Relaxed structures from a DFT study of these cases:
- Al on In's site with added H near the interface of amorphous HfO2 on amorphous In2O3
- Al on In's site near the interface of amorphous HfO2 on amorphous In2O3

They can include metastable forms and reference structures, such as a clean host or a free molecule. Learned potentials proposed many of the starting structures, and made any amorphous part.

A periodic cell (AlHf40In51O158, charge +4), relaxed in r2SCAN:
250
Lattice="11 0 0 0 11 0 0 0 26.2338" pbc="T T T"
O 10.886 9.493 0.026
Hf 7.715 8.147 0.227
Hf 5.64 5.453 0.344
O 9.524 7.166 0.293
O 5.848 9.477 0.285
O 10.992 4.558 0.446
In 1.862 5.619 0.476
O 3.928 6.41 0.533
In 9.805 0.222 0.637
O 1.077 0.816 0.579
O 7.734 0.899 0.75
O 2.722 3.654 1.005
O 2.728 9.602 1.18
In 0.763 2.852 1.344
In 5.762 0.342 1.421
In 4.342 8.279 1.352
O 3.807 1.258 1.613
O 6.532 7.173 1.662
O 8.657 9.369 1.688
O 9.906 1.977 1.897
In 10.696 8.344 1.896
O 1.45 7.125 2.048
In 7.939 2.88 2.054
O 5.613 4.578 2.125
In 2.145 0.158 2.473
O 6.139 2 2.691
In 4.225 3.048 2.721
O 1.027 4.881 2.933
O 8.258 4.724 3.07
O 0.218 10.193 3.059
O 1.393 2.007 3.26
O 5.647 10.179 3.283
O 4.267 7.511 3.354
In 7.495 9.171 3.362
In 6.496 5.935 3.467
In 10.127 5.399 3.62
In 2.438 6.452 3.79
O 10.024 7.516 3.762
In 10.32 1.454 3.908
O 8.288 2.013 4.143
O 3.538 4.499 4.18
O 7.142 7.573 4.545
O 2.689 10.576 4.513
In 6.375 0.946 4.622
In 1.619 3.631 4.649
O 4.385 1.979 4.687
O 10.483 3.475 4.738
In 4.251 9.056 4.815
In 0.786 9.585 5.018
O 7.886 10.401 5.013
O 2.247 8.062 5.248
O 6.436 4.975 5.429
In 8.295 3.61 5.532
O 1.347 5.603 5.575
O 10.74 0.493 5.682
O 9.238 5.538 5.686
In 8.928 7.57 5.682
In 4.837 3.661 5.863
In 3.241 0.854 6.15
O 5.108 10.646 6.227
O 6.725 2.343 6.296
O 1.915 2.594 6.424
O 10.357 8.922 6.489
O 4.626 7.858 6.58
In 9.002 10.607 6.699
In 10.811 4.998 6.971
In 2.68 6.732 6.966
In 6.029 6.319 7.123
O 4.205 5.148 7.26
O 7.527 7.934 7.254
O 9.691 3.185 7.412
In 0.365 1.671 7.467
O 4.236 2.253 7.555
O 1.918 10.916 7.609
In 5.728 9.318 7.822
In 6.06 1.382 8.04
O 1.578 5.023 8.146
O 10.2 0.195 8.346
O 10.129 6.476 8.321
O 7.451 10.752 8.273
In 2.989 3.614 8.524
O 1.718 7.702 8.526
In 0.431 9.306 8.509
O 7.281 5.288 8.614
In 8.312 7.22 9.086
O 5.705 7.726 9.156
O 4.769 10.898 9.185
O 1.473 2.221 9.341
In 8.704 3.592 9.301
O 6.833 2.561 9.524
In 2.62 0.413 9.581
O 9.62 8.944 9.628
In 0.791 6.092 9.721
In 8.877 10.973 9.971
In 6.022 4.465 10.145
O 10.385 4.497 10.061
O 4.033 4.173 10.196
O 1.339 10 10.389
O 9.414 1.906 10.659
Al 5.102 7.613 10.779
In 0.347 2.924 11.085
O 3.38 7.304 11.086
O 7.963 7.406 11.104
In 5.278 0.381 11.16
O 3.433 1.135 11.412
O 7.737 4.323 11.376
O 0.472 7.152 11.445
O 1.613 4.709 11.535
O 5.629 6.1 11.546
O 5.434 9.221 11.597
In 9.734 8.293 11.746
In 1.962 8.639 11.819
In 3.593 5.335 11.975
O 9.01 10.265 11.986
O 6.922 0.867 12.142
In 8.24 2.598 12.406
In 7.583 6.04 12.613
O 0.905 1.604 12.743
O 10.192 3.692 12.888
In 0.135 5.536 12.921
O 5.835 8.866 12.99
In 2.955 2.297 13.127
O 4.468 3.689 13.078
O 0.244 9.079 13.249
In 10.501 10.994 13.314
O 9.462 6.877 13.386
In 7.384 10.257 13.424
O 3.133 9.133 13.456
O 9.234 1.523 13.988
O 7.099 3.189 14.135
O 3.859 6.129 14.056
O 1.618 3.885 14.192
O 6.715 5.809 14.453
O 3.71 0.993 14.571
Hf 0.086 2.661 14.596
O 0.749 6.391 14.747
Hf 4.35 8.075 14.695
O 8.854 9.384 14.694
Hf 5.43 4.186 14.796
In 2.238 10.464 14.782
O 0.522 0.586 15.149
Hf 10.43 7.987 15.134
O 6.931 0.334 15.179
O 6.194 8.315 15.349
Hf 2.423 5.465 15.493
O 9.624 3.612 15.647
Hf 7.966 2.172 15.671
O 1.178 8.88 15.715
O 3.598 3.824 15.89
O 3.839 9.732 16.078
Hf 4.93 0.632 16.227
O 9.155 6.478 16.178
O 5.909 2.573 16.303
Hf 7.119 6.799 16.31
O 3.333 7.185 16.281
O 9.217 0.795 16.63
O 0.901 2.534 16.595
O 5.71 5.327 16.642
Hf 8.142 10.062 16.563
O 9.935 9.035 16.955
Hf 9.368 4.749 17.299
Hf 0.146 0.875 17.441
O 1.811 5.075 17.375
Hf 2.32 8.576 17.376
O 8.043 3.22 17.518
O 6.291 10.787 17.495
O 3.612 1.137 17.609
O 7.433 8.387 17.562
Hf 2.594 3.144 17.663
Hf 6.253 4.005 18.015
O 1.379 10.363 17.984
O 0.788 7.463 18.113
O 7.64 5.645 18.212
O 4.419 3.429 18.555
O 10.631 4.493 18.769
O 8.559 10.241 18.82
O 1.51 1.706 18.953
Hf 10.194 8.637 18.977
O 10.079 1.591 19.051
Hf 6.577 9.682 19.13
O 3.212 9.065 19.179
Hf 2.934 0.169 19.42
Hf 1.263 5.832 19.354
O 5.833 7.876 19.451
O 2.148 3.909 19.643
O 3.195 6.269 19.608
O 9.038 7.302 19.837
O 4.978 10.748 19.914
Hf 0.236 2.968 20.146
O 6.15 4.495 20.076
Hf 7.161 6.425 20.202
Hf 8.958 0.59 20.442
O 10.559 10.014 20.377
Hf 4.114 3.697 20.53
Hf 4.039 7.694 20.541
O 7.228 1.815 20.599
O 0.47 7.533 20.585
O 3.683 1.724 20.788
O 7.216 10.261 21.053
O 0.307 4.967 21.174
O 1.985 10.76 21.239
O 8.466 5.167 21.259
O 9.597 2.506 21.353
Hf 5.646 0.802 21.538
O 5.497 6.652 21.519
Hf 7.487 3.51 21.828
Hf 9.906 6.575 21.847
Hf 0.887 9.145 21.812
O 1.11 2.502 21.993
O 3.214 4.733 21.995
O 7.831 7.597 21.999
O 5.398 2.88 22.143
O 2.789 8.094 22.069
O 9.302 0.165 22.405
O 10.027 8.554 22.671
O 4.28 10.957 22.748
Hf 2.498 1.098 22.836
Hf 8.055 9.582 22.901
Hf 1.339 4.468 23.007
O 6.496 4.803 23.199
O 0.698 6.508 23.168
Hf 10.249 1.807 23.298
Hf 6.497 6.823 23.381
O 6.8 0.339 23.535
O 8.232 2.809 23.528
Hf 4.476 4.406 23.613
O 6.169 8.852 23.636
O 0.83 0.598 23.805
O 3.03 2.835 23.83
O 9.267 6.288 23.905
O 1.18 9.046 23.878
O 10.788 3.679 24.018
O 4.569 6.449 23.954
Hf 2.654 7.327 24.023
O 2.505 5.236 24.522
Hf 5.049 10.327 24.54
Hf 10.472 7.892 24.708
O 8.59 9.028 24.82
O 3.154 0.435 24.892
O 9.384 1.161 25.047
O 3.545 8.913 24.976
Hf 7.448 1.792 25.106
In 9.414 4.743 25.334
O 6.906 6.572 25.419
O 5.01 3.884 25.508
O 5.507 1.131 25.606
O 1.272 7.327 25.619
Hf 1.8 10.107 25.588
In 3.596 2.247 25.883
O 7.825 3.639 26.211

A periodic cell (AlHf40In51O158), relaxed in r2SCAN:
250
Lattice="11 0 0 0 11 0 0 0 26.2338" pbc="T T T"
O 10.909 9.533 0.039
O 9.533 7.188 0.25
Hf 7.722 8.232 0.204
O 5.9 9.537 0.216
Hf 5.533 5.577 0.311
O 0.014 4.626 0.415
In 9.861 0.289 0.613
O 1.1 0.856 0.589
In 1.81 5.771 0.642
O 3.884 6.58 0.61
O 7.758 0.932 0.735
O 2.738 3.739 1.008
O 2.861 9.686 1.171
In 5.76 0.403 1.37
In 0.784 2.957 1.43
O 3.799 1.317 1.589
In 4.452 8.389 1.573
O 6.519 7.32 1.714
O 8.7 9.386 1.664
O 9.935 2.028 1.889
In 10.709 8.37 1.94
In 7.954 2.905 2.037
O 5.59 4.686 2.084
O 1.481 7.282 2.171
In 2.165 0.173 2.485
O 6.117 2.066 2.643
In 4.208 3.128 2.68
O 1.009 4.76 2.907
O 8.227 4.721 3.136
O 5.628 10.107 3.101
O 0.234 10.195 3.104
O 1.382 1.963 3.304
In 7.502 9.132 3.315
In 6.441 5.988 3.499
O 4.309 7.484 3.516
In 10.16 5.353 3.648
O 9.936 7.459 3.739
In 2.387 6.462 3.846
In 10.306 1.426 3.913
O 8.274 1.98 4.065
O 3.51 4.555 4.173
In 6.343 0.937 4.529
O 2.718 10.512 4.49
O 4.301 2.042 4.593
O 7.118 7.61 4.591
In 1.604 3.605 4.666
O 10.448 3.429 4.794
O 7.935 10.428 4.867
In 4.303 9.023 4.997
In 0.844 9.583 5.076
In 8.261 3.6 5.439
O 6.391 5.031 5.439
O 2.287 8.033 5.385
O 1.276 5.576 5.58
O 10.746 0.447 5.683
O 9.226 5.473 5.724
In 8.921 7.496 5.693
In 4.803 3.697 5.807
O 5.143 10.771 6.035
In 3.22 0.861 6.08
O 6.673 2.4 6.166
O 1.828 2.533 6.454
O 10.369 8.845 6.462
In 9.027 10.548 6.603
O 4.693 7.951 6.798
In 10.773 4.796 6.996
In 2.619 6.669 7.054
O 4.16 5.147 7.248
In 5.988 6.272 7.231
O 7.586 7.77 7.34
O 4.23 2.285 7.433
O 9.643 2.965 7.412
In 0.343 1.494 7.545
O 1.899 10.817 7.521
In 6.002 1.247 7.765
O 7.463 10.738 7.965
O 1.565 4.921 8.139
O 10.242 6.414 8.242
In 5.903 9.161 8.192
O 10.17 10.963 8.398
In 2.932 3.48 8.505
O 7.331 4.997 8.581
In 0.367 9.101 8.566
O 1.783 7.597 8.7
O 4.692 10.83 8.876
In 8.441 6.902 9.059
In 8.657 3.248 9.31
O 5.779 7.331 9.275
O 1.503 2.045 9.377
In 2.655 0.2 9.515
O 6.63 2.197 9.556
O 9.603 8.692 9.717
In 0.726 5.916 9.762
O 10.361 4.242 9.933
In 8.683 10.63 9.969
In 6.011 4.36 10.119
O 4.024 4.041 10.151
O 6.743 9.596 10.268
O 1.331 9.88 10.396
In 5.655 0.396 10.731
O 9.306 1.623 10.667
Al 6.172 7.66 10.988
In 0.322 2.82 11.116
O 7.922 7.089 11.104
O 3.695 0.796 11.242
O 7.734 4.019 11.296
O 1.603 4.659 11.453
O 0.399 7.071 11.46
O 5.711 5.913 11.589
In 9.629 8.165 11.836
In 3.627 5.189 11.921
In 1.85 8.619 11.939
O 3.358 7.244 12.091
O 8.842 10.106 12.127
In 8.136 2.304 12.399
O 6.65 0.789 12.454
O 5.788 8.527 12.513
In 7.714 5.583 12.702
O 1.097 1.677 12.781
O 10.173 3.652 12.848
In 3.204 1.932 12.87
O 4.482 3.507 13.013
In 0.218 5.484 12.991
O 0.131 8.97 13.327
O 9.419 6.7 13.391
O 3.121 9.328 13.518
In 7.016 9.957 13.49
In 10.19 10.779 13.634
Hf 4.381 7.801 13.941
O 9.254 1.561 14.031
O 7.156 3.313 14.101
O 3.977 5.765 14.12
O 1.465 4.125 14.259
O 6.634 5.85 14.417
Hf 0.136 2.681 14.54
O 3.769 1.026 14.643
Hf 5.324 4.192 14.768
O 0.724 6.489 14.837
O 8.781 9.383 14.752
In 2.281 10.533 14.923
O 6.009 8.399 15.047
O 6.924 0.346 15.226
O 0.493 0.591 15.16
Hf 10.426 7.99 15.229
Hf 2.424 5.528 15.523
Hf 7.954 2.253 15.656
O 9.654 3.663 15.652
O 1.121 8.979 15.776
O 3.547 3.815 15.913
O 3.309 7.368 15.945
O 9.015 6.572 16.156
Hf 6.946 6.959 16.177
Hf 4.936 0.695 16.318
O 5.907 2.678 16.286
O 3.722 10.023 16.473
O 9.225 0.887 16.64
O 0.945 2.551 16.569
O 5.638 5.44 16.621
Hf 8.14 10.167 16.624
O 9.879 9.062 17.012
Hf 9.323 4.853 17.254
Hf 2.412 8.617 17.282
O 1.887 5.176 17.424
O 7.169 8.543 17.425
Hf 0.148 0.931 17.451
O 8.02 3.324 17.492
O 6.364 0.037 17.616
O 3.653 1.325 17.73
Hf 2.593 3.189 17.676
Hf 6.231 4.134 17.986
O 0.805 7.507 18.111
O 1.323 10.388 18.053
O 7.588 5.746 18.213
O 4.397 3.632 18.559
O 10.621 4.573 18.718
O 8.551 10.248 18.845
O 10.046 1.654 19.044
O 1.469 1.752 18.968
Hf 10.274 8.708 18.994
Hf 6.543 9.746 19.126
O 3.173 9.052 19.207
Hf 1.27 5.902 19.349
Hf 2.904 0.188 19.385
O 5.832 7.931 19.498
O 2.119 3.953 19.663
O 3.218 6.274 19.675
O 9.06 7.372 19.809
O 4.933 10.762 19.931
Hf 0.21 3.046 20.127
O 6.168 4.55 20.089
Hf 7.166 6.489 20.192
Hf 8.943 0.636 20.431
O 10.561 10.096 20.418
Hf 4.096 3.781 20.531
O 7.212 1.865 20.597
O 0.495 7.615 20.608
Hf 4.043 7.734 20.576
O 3.687 1.793 20.763
O 7.19 10.318 21.047
O 0.289 5.047 21.162
O 2.011 10.811 21.235
O 9.577 2.579 21.335
O 8.46 5.237 21.274
Hf 5.615 0.865 21.515
O 5.506 6.679 21.569
Hf 7.472 3.569 21.81
Hf 9.901 6.653 21.842
Hf 0.904 9.217 21.843
O 1.096 2.582 21.982
O 3.202 4.793 22.017
O 7.842 7.675 21.977
O 5.383 2.943 22.14
O 2.795 8.119 22.111
O 9.267 0.24 22.394
O 4.281 0.026 22.748
O 10.037 8.629 22.681
Hf 2.488 1.158 22.827
Hf 8.046 9.643 22.893
Hf 1.316 4.547 23.018
O 6.506 4.827 23.232
O 0.637 6.554 23.215
Hf 10.238 1.878 23.269
Hf 6.562 6.841 23.39
O 6.802 0.365 23.54
O 8.208 2.822 23.494
Hf 4.47 4.457 23.625
O 6.182 8.875 23.63
O 0.801 0.642 23.719
O 3.024 2.882 23.84
O 9.18 6.367 23.879
O 1.196 9.093 23.897
O 10.747 3.753 23.995
O 4.627 6.473 24.064
Hf 2.672 7.362 24.071
O 2.506 5.293 24.514
Hf 5.06 10.362 24.535
Hf 10.493 7.945 24.712
O 8.608 9.099 24.815
O 3.127 0.472 24.88
O 3.576 8.966 24.934
O 9.402 1.206 25.023
Hf 7.465 1.833 25.096
In 9.417 4.853 25.354
O 4.983 3.951 25.529
O 6.916 6.618 25.465
O 5.501 1.2 25.579
O 1.307 7.42 25.648
Hf 1.853 10.099 25.648
In 3.559 2.289 25.884
O 7.884 3.647 26.191

A periodic cell (AlHf40In51O158, charge +2), relaxed in r2SCAN:
250
Lattice="11 0 0 0 11 0 0 0 26.2338" pbc="T T T"
O 10.905 9.511 0.038
Hf 5.36 5.524 0.165
O 9.518 7.219 0.318
Hf 7.731 8.224 0.265
O 5.843 9.517 0.256
O 10.944 4.585 0.434
O 1.107 0.859 0.546
In 9.816 0.237 0.618
O 3.767 6.576 0.612
O 7.73 0.893 0.729
In 1.695 5.766 0.799
O 2.717 3.736 0.984
O 2.813 9.72 1.148
In 0.775 2.897 1.342
In 5.743 0.394 1.389
In 4.37 8.38 1.509
O 3.798 1.328 1.594
O 8.667 9.442 1.725
O 9.929 1.99 1.851
O 6.556 7.518 1.888
In 7.964 2.878 1.976
O 5.543 4.74 1.982
In 10.651 8.449 1.979
O 1.411 7.386 2.215
In 2.156 0.202 2.473
O 6.117 2.111 2.61
In 4.218 3.148 2.666
O 8.283 4.745 2.942
O 1.025 4.873 2.888
O 0.207 10.29 3.136
O 5.62 10.226 3.248
O 1.378 2.022 3.261
In 6.564 5.933 3.364
In 7.408 9.062 3.376
O 4.205 7.601 3.486
In 10.133 5.414 3.579
O 9.817 7.525 3.741
In 10.315 1.44 3.877
In 2.358 6.551 3.862
O 8.284 2.001 4.042
O 3.512 4.555 4.167
In 6.376 0.972 4.52
O 2.686 10.631 4.53
O 4.377 2.015 4.629
In 1.588 3.661 4.622
O 10.444 3.482 4.748
O 7.019 7.495 4.705
In 4.225 9.121 4.949
O 7.865 10.387 4.949
In 0.811 9.702 5.112
O 6.433 4.909 5.281
O 2.235 8.136 5.397
In 8.324 3.578 5.471
O 9.194 5.54 5.64
O 1.311 5.641 5.58
O 10.678 0.551 5.715
In 8.943 7.583 5.731
In 4.788 3.729 5.797
In 3.227 0.934 6.147
O 6.764 2.34 6.197
O 5.074 10.707 6.261
O 1.855 2.634 6.437
O 10.344 8.97 6.501
In 8.939 10.623 6.677
In 6.114 6.441 6.755
O 4.618 7.969 6.784
In 10.771 4.997 6.937
In 2.664 6.775 7.054
O 4.26 5.263 7.237
O 7.495 8.046 7.264
O 4.253 2.402 7.44
In 0.33 1.659 7.505
O 9.664 3.198 7.461
O 1.871 10.935 7.594
In 6.045 1.388 7.866
In 5.658 9.419 8.033
O 1.58 5.065 8.159
O 10.024 6.501 8.226
O 7.413 10.793 8.178
O 10.123 0.199 8.388
O 7.257 5.427 8.419
In 2.959 3.625 8.505
In 0.386 9.362 8.537
O 1.671 7.747 8.598
O 4.695 0.193 9.115
In 8.235 7.324 9.086
O 1.498 2.205 9.345
O 6.684 2.66 9.433
In 8.748 3.587 9.367
In 2.649 0.381 9.624
In 0.596 6.15 9.632
O 5.995 8.182 9.64
O 9.603 8.953 9.703
In 6.055 4.743 9.912
In 8.725 10.936 10.018
O 10.448 4.453 10.138
O 4.214 3.861 10.201
O 1.352 9.998 10.417
O 9.389 1.889 10.668
In 5.245 1.762 10.798
O 6.746 0.192 10.94
In 0.397 2.861 11.118
O 8.139 7.184 11.131
O 3.571 7.359 11.227
Al 5.329 7.757 11.203
O 7.711 4.245 11.279
O 3.416 1.225 11.451
O 5.701 6.019 11.54
O 0.537 7.099 11.453
O 1.751 4.589 11.615
In 9.771 8.262 11.796
In 2.012 8.605 11.793
In 3.692 5.284 11.953
O 8.891 10.195 12.089
O 6.79 0.983 12.241
In 8.355 2.623 12.435
In 7.694 5.891 12.648
O 5.731 8.586 12.743
O 0.841 1.542 12.809
O 10.213 3.694 12.927
In 0.245 5.491 12.918
O 4.538 3.561 13.028
In 2.888 2.293 13.193
O 0.267 9.038 13.258
In 7.136 9.991 13.341
O 9.539 6.803 13.428
O 3.13 9.072 13.481
In 10.33 10.861 13.486
O 9.237 1.528 14.031
O 7.131 3.169 14.113
O 3.957 6.009 14.057
O 1.614 3.839 14.246
O 6.741 5.777 14.453
O 3.625 0.965 14.617
Hf 0.076 2.604 14.626
Hf 4.449 8.018 14.594
O 8.861 9.322 14.658
Hf 5.441 4.147 14.774
O 0.801 6.34 14.769
In 2.21 10.391 14.772
O 6.89 0.237 15.079
O 0.483 0.504 15.205
Hf 10.455 7.915 15.158
O 6.27 8.336 15.332
Hf 2.473 5.429 15.512
Hf 7.944 2.093 15.671
O 9.604 3.55 15.677
O 1.199 8.806 15.728
O 3.619 3.758 15.872
O 3.876 9.677 16.046
Hf 4.912 0.56 16.198
O 9.155 6.425 16.203
O 3.402 7.145 16.234
O 5.908 2.52 16.261
Hf 7.121 6.767 16.324
Hf 8.101 9.959 16.514
O 9.169 0.706 16.614
O 0.888 2.462 16.612
O 5.717 5.283 16.628
O 9.921 8.988 16.954
Hf 9.345 4.688 17.315
Hf 0.132 0.778 17.43
O 1.86 5.021 17.379
Hf 2.366 8.509 17.352
O 8.019 3.151 17.531
O 6.305 10.752 17.464
O 3.616 1.075 17.606
Hf 2.596 3.06 17.647
O 7.387 8.322 17.591
Hf 6.247 3.963 18.009
O 1.411 10.296 17.97
O 0.815 7.409 18.116
O 7.627 5.593 18.227
O 4.423 3.362 18.537
O 10.645 4.443 18.748
O 8.55 10.175 18.817
O 1.502 1.624 18.948
O 10.068 1.535 19.022
Hf 10.194 8.576 18.967
Hf 6.57 9.626 19.105
O 3.22 8.977 19.202
Hf 2.931 0.088 19.412
Hf 1.28 5.778 19.355
O 5.823 7.832 19.533
O 2.147 3.835 19.617
O 3.217 6.194 19.638
O 9.038 7.242 19.84
O 4.978 10.714 19.88
Hf 0.238 2.906 20.124
O 6.128 4.465 20.073
Hf 7.14 6.389 20.241
Hf 8.949 0.53 20.411
O 10.565 9.956 20.361
Hf 4.106 3.631 20.508
O 7.222 1.762 20.571
O 0.475 7.48 20.601
Hf 4.042 7.61 20.614
O 3.665 1.662 20.787
O 7.2 10.205 21.036
O 0.32 4.922 21.149
O 1.993 10.675 21.235
O 9.594 2.456 21.317
O 8.46 5.117 21.272
Hf 5.643 0.741 21.52
O 5.489 6.585 21.638
Hf 7.483 3.451 21.807
Hf 0.885 9.083 21.835
Hf 9.892 6.537 21.851
O 1.098 2.444 21.973
O 3.208 4.678 21.95
O 7.828 7.555 21.99
O 5.396 2.833 22.117
O 2.766 7.971 22.136
O 9.293 0.114 22.37
O 10.016 8.515 22.679
O 4.28 10.885 22.718
Hf 2.507 1.047 22.813
Hf 8.04 9.54 22.89
Hf 1.321 4.436 23
O 6.523 4.727 23.233
O 0.55 6.415 23.237
Hf 10.249 1.746 23.261
O 6.788 0.274 23.493
O 8.235 2.718 23.472
Hf 6.627 6.731 23.475
Hf 4.463 4.371 23.561
O 6.189 8.768 23.665
O 0.829 0.524 23.759
O 3.011 2.799 23.798
O 9.071 6.286 23.919
O 1.171 8.97 23.907
O 10.766 3.623 23.992
Hf 2.653 7.273 24.13
O 4.687 6.345 24.203
O 2.542 5.212 24.419
Hf 5.055 10.278 24.536
Hf 10.459 7.862 24.743
O 3.156 0.418 24.847
O 8.592 9.041 24.827
O 9.382 1.089 25
O 3.548 8.899 24.961
Hf 7.447 1.745 25.075
In 9.406 4.703 25.29
O 4.957 3.83 25.467
O 5.497 1.118 25.557
O 6.881 6.585 25.596
O 1.247 7.275 25.65
Hf 1.813 10.104 25.594
In 3.534 2.235 25.867
O 7.879 3.537 26.123

A periodic cell (AlHf40In51O158), relaxed in r2SCAN:
250
Lattice="11 0 0 0 11 0 0 0 26.2338" pbc="T T T"
O 10.924 9.543 0.036
Hf 5.399 5.628 0.233
Hf 7.728 8.259 0.23
O 5.894 9.566 0.196
O 9.529 7.237 0.287
O 10.982 4.637 0.395
In 9.846 0.289 0.614
O 1.104 0.894 0.557
O 3.8 6.671 0.649
O 7.748 0.943 0.72
In 1.726 5.824 0.811
O 2.72 3.789 0.994
O 2.851 9.747 1.147
In 5.75 0.455 1.345
In 0.772 2.966 1.38
O 3.792 1.373 1.57
In 4.442 8.469 1.62
O 8.698 9.465 1.663
O 9.923 2.05 1.849
O 6.523 7.483 1.8
In 7.955 2.954 2.004
O 5.543 4.799 2.035
In 10.675 8.465 1.983
O 1.451 7.415 2.256
In 2.162 0.227 2.472
O 6.101 2.154 2.589
In 4.191 3.215 2.648
O 0.986 4.873 2.858
O 8.203 4.782 3.098
O 5.626 10.191 3.076
O 0.217 10.291 3.13
O 1.374 2.039 3.273
In 7.473 9.152 3.316
In 6.444 6.054 3.475
In 10.125 5.446 3.623
O 4.286 7.597 3.574
O 9.818 7.54 3.727
In 10.295 1.475 3.877
In 2.385 6.581 3.911
O 8.264 2.042 4.023
O 3.477 4.654 4.161
In 6.331 1.012 4.471
O 4.282 2.149 4.549
O 2.712 10.586 4.479
In 1.568 3.702 4.628
O 10.421 3.506 4.718
O 7.051 7.671 4.657
O 7.921 10.493 4.831
In 4.31 9.105 5.086
In 0.853 9.702 5.128
In 8.264 3.66 5.409
O 6.376 5.101 5.412
O 2.292 8.136 5.463
O 1.242 5.669 5.577
O 10.71 0.544 5.678
O 9.206 5.551 5.698
In 8.874 7.572 5.74
In 4.78 3.79 5.786
In 3.194 0.978 6.037
O 5.117 10.905 5.985
O 6.663 2.475 6.113
O 1.804 2.634 6.418
O 10.343 8.924 6.459
In 8.992 10.626 6.58
O 4.692 8.07 6.934
In 10.746 4.934 7.003
In 2.624 6.766 7.107
O 4.169 5.257 7.249
In 6.004 6.376 7.166
O 4.215 2.392 7.404
O 9.638 3.089 7.396
O 7.549 7.861 7.406
In 0.325 1.598 7.518
O 1.873 10.909 7.472
In 5.98 1.298 7.683
O 7.435 10.799 7.932
O 1.557 5.016 8.144
O 10.107 6.456 8.314
O 10.148 0.067 8.375
In 5.924 9.257 8.408
In 2.934 3.576 8.514
O 7.274 5.118 8.577
In 0.315 9.203 8.566
O 1.689 7.676 8.697
O 4.668 10.959 8.86
In 8.303 7.031 9.204
O 1.498 2.122 9.345
In 8.666 3.395 9.301
In 2.652 0.285 9.481
O 6.621 2.35 9.453
O 5.871 7.49 9.509
O 9.588 8.8 9.745
In 0.668 5.99 9.755
O 10.4 4.293 9.975
In 8.696 10.766 9.972
In 6.008 4.425 10.11
O 4.023 4.08 10.184
O 1.365 9.946 10.376
O 6.752 10.034 10.396
O 9.328 1.743 10.634
In 5.636 0.784 10.685
In 0.328 2.821 11.103
O 3.656 0.967 11.225
O 8.021 7.146 11.246
Al 5.438 7.52 11.242
O 7.756 4.122 11.289
O 3.624 7.312 11.307
O 1.62 4.678 11.511
O 0.497 7.102 11.496
O 5.709 5.809 11.723
In 2.025 8.563 11.761
In 9.711 8.213 11.858
In 3.602 5.254 11.968
O 8.915 10.188 12.103
O 6.662 1.027 12.437
In 8.233 2.447 12.411
In 7.717 5.722 12.73
O 1.058 1.654 12.771
O 5.731 8.482 12.772
In 3.134 2.034 12.901
O 10.181 3.644 12.872
In 0.234 5.463 13.006
O 4.43 3.586 13.104
In 7.039 10.079 13.156
O 0.221 9.004 13.322
O 9.521 6.724 13.473
O 3.112 9.06 13.476
In 10.172 10.743 13.677
O 9.259 1.544 14.025
O 3.943 6.006 14.1
O 7.182 3.33 14.154
O 1.504 4.043 14.269
Hf 0.147 2.624 14.546
O 6.685 5.865 14.513
O 3.676 0.921 14.557
Hf 4.471 8 14.562
O 8.797 9.292 14.665
In 2.201 10.396 14.738
Hf 5.397 4.193 14.789
O 0.803 6.445 14.825
O 6.898 0.257 15.103
O 0.494 0.529 15.163
Hf 10.448 7.923 15.192
O 6.212 8.38 15.442
Hf 2.448 5.465 15.532
Hf 7.945 2.128 15.637
O 9.669 3.546 15.678
O 1.171 8.879 15.766
O 3.587 3.784 15.908
O 3.837 9.72 16.064
Hf 4.918 0.57 16.178
O 5.895 2.545 16.247
O 9.135 6.439 16.226
O 3.389 7.186 16.248
Hf 7.091 6.791 16.361
Hf 8.053 9.978 16.497
O 9.17 0.71 16.59
O 0.941 2.458 16.576
O 5.681 5.304 16.677
O 9.904 9.026 16.958
Hf 9.361 4.694 17.287
Hf 2.378 8.566 17.334
Hf 0.127 0.818 17.41
O 1.839 5.049 17.407
O 8.02 3.172 17.497
O 6.278 10.763 17.478
O 3.617 1.1 17.598
Hf 2.603 3.093 17.647
O 7.417 8.348 17.635
Hf 6.247 3.971 18.014
O 1.381 10.34 18.005
O 0.813 7.452 18.117
O 7.628 5.6 18.24
O 4.429 3.37 18.561
O 10.64 4.472 18.753
O 8.545 10.231 18.825
O 10.07 1.583 19.008
O 1.503 1.671 18.953
Hf 10.199 8.624 18.955
Hf 6.577 9.664 19.116
O 3.217 9.023 19.206
Hf 1.278 5.821 19.349
Hf 2.931 0.136 19.404
O 5.821 7.869 19.529
O 2.153 3.879 19.637
O 3.217 6.23 19.643
O 9.061 7.269 19.837
O 4.977 10.754 19.892
Hf 0.247 2.951 20.12
O 6.129 4.498 20.081
Hf 7.152 6.424 20.216
Hf 8.958 0.577 20.404
O 10.56 10.001 20.365
Hf 4.106 3.679 20.524
O 7.226 1.813 20.568
O 0.489 7.529 20.605
Hf 4.042 7.653 20.603
O 3.667 1.709 20.797
O 7.203 10.259 21.042
O 0.319 4.973 21.154
O 1.996 10.729 21.239
O 9.604 2.501 21.311
O 8.454 5.164 21.278
Hf 5.647 0.788 21.521
O 5.497 6.623 21.62
Hf 7.476 3.499 21.81
Hf 9.899 6.585 21.843
Hf 0.891 9.133 21.83
O 1.11 2.501 21.979
O 3.219 4.733 21.974
O 7.836 7.611 21.97
O 5.399 2.872 22.13
O 2.777 8.024 22.13
O 9.301 0.166 22.368
O 10.028 8.562 22.673
O 4.288 10.938 22.72
Hf 2.515 1.095 22.817
Hf 8.053 9.589 22.882
Hf 1.329 4.491 23.005
O 6.516 4.771 23.237
O 0.573 6.473 23.24
Hf 10.26 1.801 23.255
Hf 6.621 6.782 23.443
O 6.806 0.321 23.5
O 8.243 2.773 23.472
Hf 4.468 4.431 23.599
O 6.198 8.819 23.639
O 0.834 0.579 23.752
O 3.022 2.849 23.814
O 9.093 6.332 23.893
O 1.18 9.024 23.902
O 10.765 3.681 23.981
Hf 2.665 7.324 24.122
O 4.681 6.42 24.18
O 2.544 5.263 24.438
Hf 5.071 10.323 24.535
Hf 10.478 7.91 24.737
O 8.613 9.083 24.811
O 3.16 0.465 24.855
O 3.561 8.955 24.93
O 9.4 1.14 24.995
Hf 7.468 1.8 25.08
In 9.418 4.777 25.295
O 5.504 1.197 25.534
O 4.953 3.937 25.52
O 6.908 6.619 25.542
Hf 1.84 10.129 25.609
O 1.276 7.343 25.661
In 3.539 2.295 25.87
O 7.901 3.596 26.142
